Relaxed structures: Fd-3m Si(110) on R-3c AlF3(10-14)

3 cells of Si(110) on 2 of AlF3(10-14), with [1-1-2] along [20-2-1]; the film is strained by +4.1% and +1.9% in the plane and −1.4% along its normal. The learned potential PET-MAD placed the film on the substrate, for up to three pairs of terminations. DFT then relaxed up to 6 Å on each side of the interface, with the rest of the substrate held and the rest of the film rigid, and the same atoms of each slab alone.

The interface (Al32F96H6Si72), relaxed in r2SCAN+rVV10:
206
Lattice="0 6.9255 0 -9.5902 0 0 0 0 57.6" pbc="T T F"
F -7.95 1.26 7.117
F -3.155 1.26 7.117
F -6.472 4.708 7.097
F -1.677 4.708 7.097
Al -7.239 1.037 8.586
Al -2.444 1.037 8.586
Al -7.151 4.495 8.582
Al -2.356 4.495 8.582
F -6.693 2.757 8.686
F -1.898 2.757 8.686
F -7.683 6.22 8.684
F -2.888 6.22 8.684
F -5.718 0.62 9.445
F -0.922 0.62 9.445
F -8.667 4.078 9.445
F -3.872 4.078 9.445
F -6.195 4.795 10.045
F -1.4 4.795 10.045
F -8.187 1.332 10.054
F -3.392 1.332 10.054
Al -4.818 0.869 11.012
Al -0.022 0.869 11.012
F -5.299 2.608 11.033
F -0.504 2.608 11.033
Al -9.569 4.331 11.01
Al -4.774 4.331 11.01
F -9.09 6.071 11.032
F -4.295 6.071 11.032
F -6.269 0.449 11.977
F -1.473 0.449 11.977
F -8.12 3.911 11.979
F -3.325 3.911 11.979
F -8.658 1.129 12.529
F -3.863 1.129 12.529
F -5.729 4.591 12.527
F -0.934 4.591 12.527
Al -7.193 0.713 13.506
Al -2.398 0.713 13.506
F -6.708 2.445 13.506
F -1.913 2.445 13.506
Al -7.193 4.176 13.506
Al -2.398 4.176 13.506
F -7.677 5.907 13.506
F -2.882 5.907 13.506
F -5.752 0.306 14.501
F -0.957 0.306 14.501
F -8.634 3.769 14.501
F -3.839 3.769 14.501
F -8.149 0.977 15.005
F -3.354 0.977 15.005
F -6.236 4.44 15.005
F -1.441 4.44 15.005
Al -4.795 0.571 16
Al 0 0.571 16
F -5.28 2.302 16
F -0.484 2.302 16
Al -4.795 4.033 16
Al 0 4.033 16
F -9.106 5.765 16
F -4.311 5.765 16
F -6.236 0.164 16.996
F -1.441 0.164 16.996
F -8.149 3.627 16.996
F -3.354 3.627 16.996
F -8.634 0.835 17.5
F -3.839 0.835 17.5
F -5.752 4.298 17.5
F -0.957 4.298 17.5
Al -7.193 0.428 18.495
Al -2.398 0.428 18.495
F -6.708 2.159 18.495
F -1.913 2.159 18.495
Al -7.193 3.891 18.495
Al -2.398 3.891 18.495
F -7.677 5.622 18.495
F -2.882 5.622 18.495
F -5.752 0.021 19.49
F -0.957 0.021 19.49
F -8.634 3.484 19.49
F -3.839 3.484 19.49
F -8.149 0.692 19.994
F -3.354 0.692 19.994
F -6.236 4.155 19.994
F -1.441 4.155 19.994
Al -4.795 0.285 20.989
Al 0 0.285 20.989
F -5.28 2.017 20.989
F -0.484 2.017 20.989
Al -4.795 3.748 20.989
Al 0 3.748 20.989
F -9.106 5.479 20.989
F -4.311 5.479 20.989
F -6.252 6.793 21.94
F -8.154 3.325 21.976
F -3.363 3.357 22.011
F -1.426 6.797 22.016
F -3.833 0.53 22.499
F -8.627 0.559 22.489
F -5.758 4.014 22.495
F -0.943 4.023 22.501
F -6.687 1.885 23.449
F -7.713 5.328 23.426
Al -7.167 0.136 23.455
Al -2.387 0.158 23.527
F -1.906 1.878 23.453
Al -7.223 3.597 23.474
Al -2.378 3.609 23.492
F -2.835 5.347 23.533
F -5.692 6.686 24.384
F -8.613 3.029 24.505
F -3.799 3.252 24.552
F -0.95 6.7 24.558
F -8.073 0.379 24.984
F -3.342 0.535 25.021
F -1.438 3.715 25.01
F -6.306 4.026 24.978
F -9.052 5.045 25.736
F -5.389 1.879 25.775
Al -4.865 3.662 25.913
F -4.184 5.33 25.912
Al -4.854 0.132 25.964
Al -0.003 3.345 26.005
Al -9.434 6.764 25.999
F -0.332 1.568 26.202
F -6.18 6.473 26.879
F -7.993 3.095 27.018
F -1.427 6.175 27.018
F -0.816 3.68 27.476
Si -8.303 6.173 28.291
Si -4.285 1.257 28.374
Si -5.108 3.515 28.354
Si -7.465 3.883 28.469
Si -1.01 6.147 28.715
Si -2.125 1.258 29.092
Si -7.5 0.305 30.215
Si -4.402 4.798 30.22
Si -5.117 0.155 30.274
Si -8.266 2.587 30.267
Si -2.045 4.835 30.311
Si -1.022 2.723 30.385
Si -4.352 1.384 32.138
Si -1.964 1.379 32.15
Si -8.318 6.046 32.111
Si -1.132 6.044 32.138
Si -5.135 3.674 32.151
Si -7.508 3.757 32.163
Si -5.138 0.24 34.037
Si -7.53 0.266 34.037
Si -8.335 2.549 34.037
Si -1.137 2.575 34.037
Si -4.333 4.883 34.037
Si -1.941 4.857 34.037
Si -4.333 1.421 35.93
Si -1.941 1.394 35.93
Si -7.53 3.729 35.93
Si -5.138 3.703 35.93
Si -8.335 6.011 35.93
Si -1.137 6.037 35.93
Si -5.138 0.24 37.824
Si -7.53 0.266 37.824
Si -8.335 2.549 37.824
Si -1.137 2.575 37.824
Si -4.333 4.883 37.824
Si -1.941 4.857 37.824
Si -4.333 1.421 39.718
Si -1.941 1.394 39.718
Si -7.53 3.729 39.718
Si -5.138 3.703 39.718
Si -8.335 6.011 39.718
Si -1.137 6.037 39.718
Si -5.138 0.24 41.611
Si -7.53 0.266 41.611
Si -8.335 2.549 41.611
Si -1.137 2.575 41.611
Si -4.333 4.883 41.611
Si -1.941 4.857 41.611
Si -4.333 1.421 43.505
Si -1.941 1.394 43.505
Si -7.53 3.729 43.505
Si -5.138 3.703 43.505
Si -8.335 6.011 43.505
Si -1.137 6.037 43.505
Si -5.14 0.241 45.392
Si -7.529 0.27 45.392
Si -8.336 2.55 45.392
Si -1.136 2.579 45.392
Si -4.333 4.887 45.392
Si -1.943 4.858 45.392
Si -4.329 1.432 47.276
Si -1.946 1.39 47.276
Si -7.526 3.74 47.276
Si -5.143 3.698 47.276
Si -8.34 6.007 47.276
Si -1.132 6.049 47.276
Si -5.151 0.218 49.119
Si -7.519 0.296 49.119
Si -8.348 2.527 49.119
Si -1.125 2.605 49.119
Si -1.954 4.835 49.119
Si -4.322 4.913 49.119
H -4.677 0.857 50.386
H -1.602 1.968 50.386
H -7.874 3.166 50.386
H -4.799 4.276 50.386
H -1.48 5.474 50.386
H -7.996 6.585 50.386

The strained slab of Fd-3m Si(110) alone (H6Si72), relaxed in r2SCAN+rVV10:
78
Lattice="0 6.9255 0 -9.5902 0 0 0 0 35.84" pbc="T T F"
Si -1.992 1.857 6.886
Si -5.189 4.165 6.886
Si -8.386 6.473 6.888
Si -4.221 2.122 7.518
Si -7.418 4.429 7.517
Si -1.025 6.739 7.518
Si -5.285 0.598 8.85
Si -7.639 0.685 8.813
Si -8.482 2.905 8.849
Si -1.246 2.994 8.812
Si -2.089 5.215 8.849
Si -4.443 5.302 8.813
Si -4.421 1.886 10.694
Si -2.034 1.86 10.708
Si -7.619 4.194 10.693
Si -5.232 4.167 10.709
Si -8.428 6.476 10.709
Si -1.226 6.504 10.694
Si -7.622 0.728 12.601
Si -5.23 0.702 12.601
Si -8.427 3.01 12.601
Si -1.228 3.036 12.601
Si -4.425 5.345 12.601
Si -2.033 5.319 12.601
Si -4.425 1.882 14.495
Si -2.033 1.856 14.495
Si -7.622 4.191 14.495
Si -5.23 4.165 14.495
Si -8.427 6.473 14.495
Si -1.228 6.499 14.495
Si -7.622 0.728 16.388
Si -5.23 0.702 16.388
Si -8.427 3.01 16.388
Si -1.228 3.036 16.388
Si -4.425 5.345 16.388
Si -2.033 5.319 16.388
Si -4.425 1.882 18.282
Si -2.033 1.856 18.282
Si -7.622 4.191 18.282
Si -5.23 4.165 18.282
Si -8.427 6.473 18.282
Si -1.228 6.499 18.282
Si -7.622 0.728 20.175
Si -5.23 0.702 20.176
Si -8.427 3.01 20.176
Si -1.228 3.036 20.175
Si -4.425 5.345 20.175
Si -2.033 5.319 20.176
Si -4.425 1.882 22.069
Si -2.033 1.856 22.069
Si -7.622 4.191 22.069
Si -5.23 4.165 22.069
Si -8.427 6.473 22.069
Si -1.228 6.499 22.069
Si -7.621 0.732 23.957
Si -5.232 0.703 23.957
Si -8.428 3.011 23.957
Si -1.228 3.04 23.957
Si -4.425 5.349 23.957
Si -2.035 5.32 23.957
Si -4.421 1.893 25.84
Si -2.038 1.851 25.841
Si -7.618 4.202 25.84
Si -5.235 4.16 25.841
Si -8.432 6.468 25.841
Si -1.224 6.51 25.84
Si -5.243 0.68 27.683
Si -7.611 0.758 27.684
Si -8.44 2.989 27.683
Si -1.217 3.066 27.684
Si -2.046 5.297 27.683
Si -4.414 5.375 27.684
H -8.088 0.121 28.95
H -4.769 1.319 28.951
H -1.694 2.429 28.95
H -7.966 3.627 28.951
H -4.891 4.738 28.95
H -1.572 5.936 28.951

The interface (Al32F96H6Si72), relaxed in r2SCAN+rVV10:
206
Lattice="0 6.9255 0 -9.5902 0 0 0 0 57.6" pbc="T T F"
F -7.52 1.108 6.94
F -2.725 1.108 6.94
F -6.388 4.782 7.177
F -1.593 4.782 7.177
Al -7.21 1 8.55
Al -2.415 1 8.55
Al -7.179 4.502 8.607
Al -2.384 4.502 8.607
F -6.756 2.754 8.67
F -1.961 2.754 8.67
F -7.77 6.205 8.691
F -2.975 6.205 8.691
F -5.715 0.606 9.445
F -0.92 0.606 9.445
F -8.71 4.073 9.444
F -3.915 4.073 9.444
F -8.21 1.327 9.997
F -3.415 1.327 9.997
F -6.23 4.785 10.077
F -1.435 4.785 10.077
Al -4.813 0.862 11.01
Al -0.018 0.862 11.01
F -5.307 2.594 11.029
F -0.512 2.594 11.029
Al -9.578 4.321 11.021
Al -4.783 4.321 11.021
F -9.1 6.06 11.042
F -4.305 6.06 11.042
F -6.276 0.455 11.978
F -1.481 0.455 11.978
F -8.109 3.909 11.979
F -3.314 3.909 11.979
F -8.633 1.135 12.508
F -3.838 1.135 12.508
F -5.738 4.587 12.534
F -0.943 4.587 12.534
Al -7.193 0.713 13.514
Al -2.398 0.713 13.514
F -6.708 2.445 13.514
F -1.913 2.445 13.514
Al -7.193 4.176 13.514
Al -2.398 4.176 13.514
F -7.677 5.907 13.514
F -2.882 5.907 13.514
F -5.752 0.306 14.509
F -0.957 0.306 14.509
F -8.634 3.769 14.509
F -3.839 3.769 14.509
F -8.149 0.977 15.013
F -3.354 0.977 15.013
F -6.236 4.44 15.013
F -1.441 4.44 15.013
Al -4.795 0.571 16.008
Al 0 0.571 16.008
F -5.28 2.302 16.008
F -0.484 2.302 16.008
Al -4.795 4.033 16.008
Al 0 4.033 16.008
F -9.106 5.765 16.008
F -4.311 5.765 16.008
F -6.236 0.164 17.003
F -1.441 0.164 17.003
F -8.149 3.627 17.003
F -3.354 3.627 17.003
F -8.634 0.835 17.507
F -3.839 0.835 17.507
F -5.752 4.298 17.507
F -0.957 4.298 17.507
Al -7.193 0.428 18.502
Al -2.398 0.428 18.502
F -6.708 2.159 18.502
F -1.913 2.159 18.502
Al -7.193 3.891 18.502
Al -2.398 3.891 18.502
F -7.677 5.622 18.502
F -2.882 5.622 18.502
F -5.752 0.021 19.497
F -0.957 0.021 19.497
F -8.634 3.484 19.497
F -3.839 3.484 19.497
F -8.149 0.692 20.002
F -3.354 0.692 20.002
F -6.236 4.155 20.002
F -1.441 4.155 20.002
Al -4.795 0.285 20.997
Al 0 0.285 20.997
F -5.28 2.017 20.997
F -0.484 2.017 20.997
Al -4.795 3.748 20.997
Al 0 3.748 20.997
F -9.106 5.479 20.997
F -4.311 5.479 20.997
F -3.329 3.327 21.938
F -8.152 3.345 22.042
F -6.248 6.794 22
F -1.431 6.805 22.014
F -8.652 0.551 22.502
F -3.851 0.56 22.505
F -5.728 4.02 22.502
F -0.956 4.018 22.493
Al -7.236 0.133 23.498
Al -2.414 0.154 23.503
F -6.693 1.855 23.504
F -1.889 1.874 23.485
Al -7.116 3.599 23.54
Al -2.425 3.605 23.453
F -7.693 5.309 23.521
F -2.883 5.35 23.46
F -3.865 3.239 24.388
F -5.819 6.671 24.501
F -8.542 3.077 24.56
F -1.037 6.621 24.578
F -1.418 3.844 24.942
F -8.24 0.36 24.992
F -3.342 0.487 25.011
F -6.189 3.892 25.051
Al -4.826 0.054 25.919
Al -0.038 3.371 25.872
F -4.178 5.321 25.87
F -5.168 1.8 25.976
F -9.144 5.084 25.959
F -0.534 1.679 26.087
Al -4.586 3.555 26.072
Al -0.064 6.823 26.059
F -3.035 3.232 26.75
F -5.775 6.648 27.266
F -8.438 0.107 27.427
F -8.7 3.176 27.374
Si -5.552 3.779 28.429
Si -1.547 6.168 28.367
Si -2.468 1.368 28.77
Si -7.862 3.95 28.827
Si -8.869 6.144 28.909
Si -4.644 1.724 29.15
Si -4.783 4.945 30.348
Si -2.387 4.988 30.284
Si -1.586 2.74 30.419
Si -8.798 2.685 30.543
Si -5.617 0.235 30.551
Si -7.94 0.453 30.606
Si -4.746 1.527 32.33
Si -2.36 1.527 32.304
Si -5.531 3.816 32.299
Si -1.622 6.139 32.26
Si -7.925 3.877 32.372
Si -8.827 6.117 32.38
Si -7.959 0.383 34.223
Si -5.567 0.357 34.223
Si -8.764 2.666 34.223
Si -1.566 2.692 34.223
Si -4.763 5 34.223
Si -2.371 4.974 34.223
Si -4.763 1.538 36.116
Si -2.371 1.512 36.116
Si -7.959 3.846 36.116
Si -5.567 3.82 36.116
Si -8.764 6.128 36.116
Si -1.566 6.155 36.116
Si -7.959 0.383 38.01
Si -5.567 0.357 38.01
Si -8.764 2.666 38.01
Si -1.566 2.692 38.01
Si -4.763 5 38.01
Si -2.371 4.974 38.01
Si -4.763 1.538 39.904
Si -2.371 1.512 39.904
Si -7.959 3.846 39.904
Si -5.567 3.82 39.904
Si -8.764 6.128 39.904
Si -1.566 6.155 39.904
Si -7.959 0.383 41.797
Si -5.567 0.357 41.797
Si -8.764 2.666 41.797
Si -1.566 2.692 41.797
Si -4.763 5 41.797
Si -2.371 4.974 41.797
Si -4.763 1.538 43.691
Si -2.371 1.512 43.691
Si -7.959 3.846 43.691
Si -5.567 3.82 43.691
Si -8.764 6.128 43.691
Si -1.566 6.155 43.691
Si -7.959 0.387 45.578
Si -5.569 0.358 45.578
Si -8.766 2.667 45.578
Si -1.565 2.696 45.578
Si -4.762 5.004 45.578
Si -2.372 4.975 45.578
Si -4.758 1.549 47.462
Si -2.376 1.507 47.462
Si -5.572 3.815 47.462
Si -7.955 3.857 47.462
Si -8.769 6.124 47.462
Si -1.562 6.166 47.462
Si -5.58 0.335 49.305
Si -7.948 0.413 49.305
Si -8.777 2.644 49.305
Si -1.555 2.722 49.305
Si -4.751 5.03 49.305
Si -2.384 4.952 49.305
H -5.106 0.974 50.572
H -2.032 2.085 50.572
H -8.303 3.283 50.572
H -5.228 4.393 50.572
H -1.91 5.591 50.572
H -8.425 6.702 50.572

The interface (Al32F96H6Si72), relaxed in r2SCAN+rVV10:
206
Lattice="0 6.9255 0 -9.5902 0 0 0 0 57.6" pbc="T T F"
F -7.792 1.222 7.024
F -2.997 1.222 7.024
F -6.761 4.644 6.961
F -1.966 4.644 6.961
Al -7.208 1.036 8.547
Al -2.413 1.036 8.547
Al -7.195 4.487 8.532
Al -2.4 4.487 8.532
F -6.686 2.762 8.665
F -1.89 2.762 8.665
F -7.676 6.228 8.668
F -2.881 6.228 8.668
F -5.689 0.614 9.397
F -0.893 0.614 9.397
F -8.694 4.067 9.399
F -3.899 4.067 9.399
F -8.18 1.339 10.005
F -3.385 1.339 10.005
F -6.201 4.794 9.979
F -1.406 4.794 9.979
Al -4.806 0.865 10.966
Al -0.011 0.865 10.966
F -5.294 2.599 10.996
F -0.499 2.599 10.996
Al -9.583 4.33 10.961
Al -4.788 4.33 10.961
F -9.085 6.067 10.984
F -4.29 6.067 10.984
F -6.263 0.437 11.929
F -1.468 0.437 11.929
F -8.127 3.915 11.936
F -3.332 3.915 11.936
F -8.654 1.125 12.48
F -3.859 1.125 12.48
F -5.745 4.593 12.471
F -0.95 4.593 12.471
Al -7.193 0.713 13.458
Al -2.398 0.713 13.458
F -6.708 2.445 13.458
F -1.913 2.445 13.458
Al -7.193 4.176 13.458
Al -2.398 4.176 13.458
F -7.677 5.907 13.458
F -2.882 5.907 13.458
F -5.752 0.306 14.453
F -0.957 0.306 14.453
F -8.634 3.769 14.453
F -3.839 3.769 14.453
F -8.149 0.977 14.957
F -3.354 0.977 14.957
F -6.236 4.44 14.957
F -1.441 4.44 14.957
Al -4.795 0.571 15.952
Al 0 0.571 15.952
F -5.28 2.302 15.952
F -0.484 2.302 15.952
Al -4.795 4.033 15.952
Al 0 4.033 15.952
F -9.106 5.765 15.952
F -4.311 5.765 15.952
F -6.236 0.164 16.947
F -1.441 0.164 16.947
F -8.149 3.627 16.947
F -3.354 3.627 16.947
F -8.634 0.835 17.451
F -3.839 0.835 17.451
F -5.752 4.298 17.451
F -0.957 4.298 17.451
Al -7.193 0.428 18.447
Al -2.398 0.428 18.447
F -6.708 2.159 18.447
F -1.913 2.159 18.447
Al -7.193 3.891 18.447
Al -2.398 3.891 18.447
F -7.677 5.622 18.447
F -2.882 5.622 18.447
F -5.752 0.021 19.442
F -0.957 0.021 19.442
F -8.634 3.484 19.442
F -3.839 3.484 19.442
F -8.149 0.692 19.946
F -3.354 0.692 19.946
F -6.236 4.155 19.946
F -1.441 4.155 19.946
Al -4.795 0.285 20.941
Al 0 0.285 20.941
F -5.28 2.017 20.941
F -0.484 2.017 20.941
Al -4.795 3.748 20.941
Al 0 3.748 20.941
F -9.106 5.479 20.941
F -4.311 5.479 20.941
F -3.369 3.318 21.944
F -8.135 3.365 21.938
F -6.222 6.791 21.953
F -1.411 6.816 22.011
F -8.629 0.548 22.436
F -3.833 0.575 22.425
F -5.708 4.055 22.433
F -0.971 3.996 22.456
Al -7.198 0.159 23.445
F -6.688 1.872 23.36
Al -7.107 3.619 23.412
F -7.655 5.346 23.444
F -2.921 5.342 23.395
Al -2.442 0.162 23.48
F -1.906 1.894 23.467
Al -2.462 3.608 23.451
F -8.555 3.264 24.408
F -5.851 6.677 24.531
F -3.774 3.094 24.558
F -1.091 6.743 24.648
F -3.46 0.372 24.914
F -8.201 0.536 24.909
F -6.171 3.736 24.898
F -1.498 4.077 24.932
Al -0.005 3.695 25.698
F -0.483 1.992 25.78
F -4.311 5.104 25.761
F -9.05 5.376 25.822
Al -9.57 0.239 26.003
Al -4.834 6.779 26.015
Al -4.801 3.381 26.107
F -5.149 1.598 26.161
F -7.571 1.909 27.058
F -5.902 3.728 27.37
F -0.111 3.826 27.42
F -3.525 6.795 27.361
Si -6.354 6.061 28.231
Si -3.293 3.521 28.271
Si -0.182 0.86 28.496
Si -7.439 1.205 28.57
Si -4.059 5.797 28.749
Si -1.026 3.126 28.792
Si -7.247 4.761 30.124
Si -4.081 2.406 30.243
Si -6.474 2.497 30.253
Si -0.046 4.546 30.4
Si -0.928 6.774 30.433
Si -3.256 0.14 30.468
Si -6.517 5.847 32.13
Si -7.254 1.236 32.154
Si -0.046 1.163 32.203
Si -3.295 3.524 32.18
Si -4.133 5.797 32.237
Si -0.897 3.42 32.264
Si -0.9 0.034 34.09
Si -3.292 0.06 34.09
Si -4.097 2.343 34.09
Si -6.489 2.369 34.09
Si -7.294 4.651 34.09
Si -0.096 4.677 34.09
Si -7.294 1.189 35.984
Si -0.096 1.215 35.983
Si -3.292 3.523 35.983
Si -0.9 3.497 35.984
Si -6.489 5.832 35.983
Si -4.097 5.806 35.984
Si -0.9 0.034 37.877
Si -3.292 0.06 37.877
Si -4.097 2.343 37.877
Si -6.489 2.369 37.877
Si -7.294 4.651 37.877
Si -0.096 4.677 37.877
Si -7.294 1.189 39.771
Si -0.096 1.215 39.771
Si -3.292 3.523 39.771
Si -0.9 3.497 39.771
Si -6.489 5.832 39.771
Si -4.097 5.806 39.771
Si -0.9 0.034 41.664
Si -3.292 0.06 41.664
Si -4.097 2.343 41.664
Si -6.489 2.369 41.664
Si -7.294 4.651 41.664
Si -0.096 4.677 41.664
Si -7.294 1.189 43.558
Si -0.096 1.215 43.558
Si -3.292 3.523 43.558
Si -0.9 3.497 43.558
Si -6.489 5.832 43.558
Si -4.097 5.806 43.558
Si -0.902 0.036 45.446
Si -3.292 0.064 45.445
Si -4.099 2.344 45.446
Si -6.488 2.373 45.445
Si -7.295 4.652 45.446
Si -0.095 4.681 45.445
Si -7.299 1.184 47.33
Si -0.091 1.226 47.329
Si -3.288 3.534 47.329
Si -0.905 3.492 47.33
Si -6.485 5.843 47.329
Si -4.102 5.801 47.33
Si -0.913 0.013 49.172
Si -3.281 0.091 49.172
Si -4.11 2.321 49.172
Si -6.478 2.399 49.172
Si -7.307 4.63 49.172
Si -0.084 4.707 49.172
H -0.439 0.651 50.439
H -6.955 1.762 50.439
H -3.636 2.96 50.439
H -0.561 4.071 50.439
H -6.833 5.268 50.439
H -3.758 6.379 50.439
